Relaxed crystal structures

ScMo4N6 (P-31m), relaxed in r2SCAN:
{"group": "P-31m", "cell": {"a": 5.002, "c": 10.838}, "sites": [["Sc", "2c", "1/3", "2/3", 0], ["Mo", "2d", "1/3", "2/3", 0.5], ["Mo", "6k", 0.3281, 0, 0.2471], ["N", "6k", 0.6611, 0, 0.1296], ["N", "6k", 0.6565, 0, 0.3657]]}

ScW4N6 (P-31m), relaxed in r2SCAN:
{"group": "P-31m", "cell": {"a": 4.974, "c": 10.938}, "sites": [["Sc", "2c", "1/3", "2/3", 0], ["W", "2d", "1/3", "2/3", 0.5], ["W", "6k", 0.3277, 0, 0.2462], ["N", "6k", 0.6625, 0, 0.1289], ["N", "6k", 0.659, 0, 0.3654]]}

Zn3ScN3 (P63/mmc), relaxed in r2SCAN:
{"group": "P6_3/mmc", "cell": {"a": 3.303, "c": 16.904}, "sites": [["Sc", "2a", 0, 0, 0], ["Zn", "4f", "1/3", "2/3", 0.1291], ["Zn", "2d", "1/3", "2/3", 0.75], ["N", "4f", "1/3", "2/3", 0.5737], ["N", "2c", "1/3", "2/3", 0.25]]}

Zn3Sc3N5 (P63/mmc), relaxed in r2SCAN:
{"group": "P6_3/mmc", "cell": {"a": 3.255, "c": 27.287}, "sites": [["Sc", "2a", 0, 0, 0], ["Sc", "4f", "1/3", "2/3", 0.5944], ["Zn", "4f", "1/3", "2/3", 0.1748], ["Zn", "2b", 0, 0, 0.25], ["N", "4f", "1/3", "2/3", 0.0471], ["N", "4e", 0, 0, 0.1401], ["N", "2c", "1/3", "2/3", 0.25]]}

Zn3Sc2N4 (P63/mmc), relaxed in r2SCAN:
{"group": "P6_3/mmc", "cell": {"a": 3.274, "c": 22.096}, "sites": [["Sc", "4f", "1/3", "2/3", 0.0583], ["Zn", "4e", 0, 0, 0.1573], ["Zn", "2d", "1/3", "2/3", 0.75], ["N", "2a", 0, 0, 0], ["N", "4f", "1/3", "2/3", 0.6146], ["N", "2b", 0, 0, 0.25]]}

Zn6Sc5N9 (R-3m), relaxed in r2SCAN:
{"group": "R-3m", "cell": {"a": 3.263, "c": 74.071}, "sites": [["Sc", "3a", 0, 0, 0], ["Sc", "6c", 0, 0, 0.2986], ["Sc", "6c", 0, 0, 0.1841], ["Zn", "6c", 0, 0, 0.3976], ["Zn", "6c", 0, 0, 0.092], ["Zn", "6c", 0, 0, 0.453], ["N", "6c", 0, 0, 0.3507], ["N", "6c", 0, 0, 0.0516], ["N", "6c", 0, 0, 0.4253], ["N", "6c", 0, 0, 0.1324], ["N", "3b", 0, 0, 0.5]]}

Zn6Sc5N9 (R-3m), relaxed in LDA:
{"group": "R-3m", "cell": {"a": 3.218, "c": 72.637}, "sites": [["Sc", "3a", 0, 0, 0], ["Sc", "6c", 0, 0, 0.2985], ["Sc", "6c", 0, 0, 0.1841], ["Zn", "6c", 0, 0, 0.3976], ["Zn", "6c", 0, 0, 0.092], ["Zn", "6c", 0, 0, 0.4531], ["N", "6c", 0, 0, 0.3507], ["N", "6c", 0, 0, 0.0517], ["N", "6c", 0, 0, 0.4254], ["N", "6c", 0, 0, 0.1324], ["N", "3b", 0, 0, 0.5]]}

Zn6Sc5N9 (P-3m1), relaxed in r2SCAN:
{"group": "P-3m1", "cell": {"a": 3.265, "c": 24.722}, "sites": [["Sc", "1a", 0, 0, 0], ["Sc", "2c", 0, 0, 0.3439], ["Sc", "2d", "1/3", "2/3", 0.448], ["Zn", "2d", "1/3", "2/3", 0.9109], ["Zn", "2d", "1/3", "2/3", 0.1721], ["Zn", "2d", "1/3", "2/3", 0.7448], ["N", "2d", "1/3", "2/3", 0.0507], ["N", "2d", "1/3", "2/3", 0.8279], ["N", "2d", "1/3", "2/3", 0.2934], ["N", "2d", "1/3", "2/3", 0.6039], ["N", "1b", 0, 0, 0.5]]}
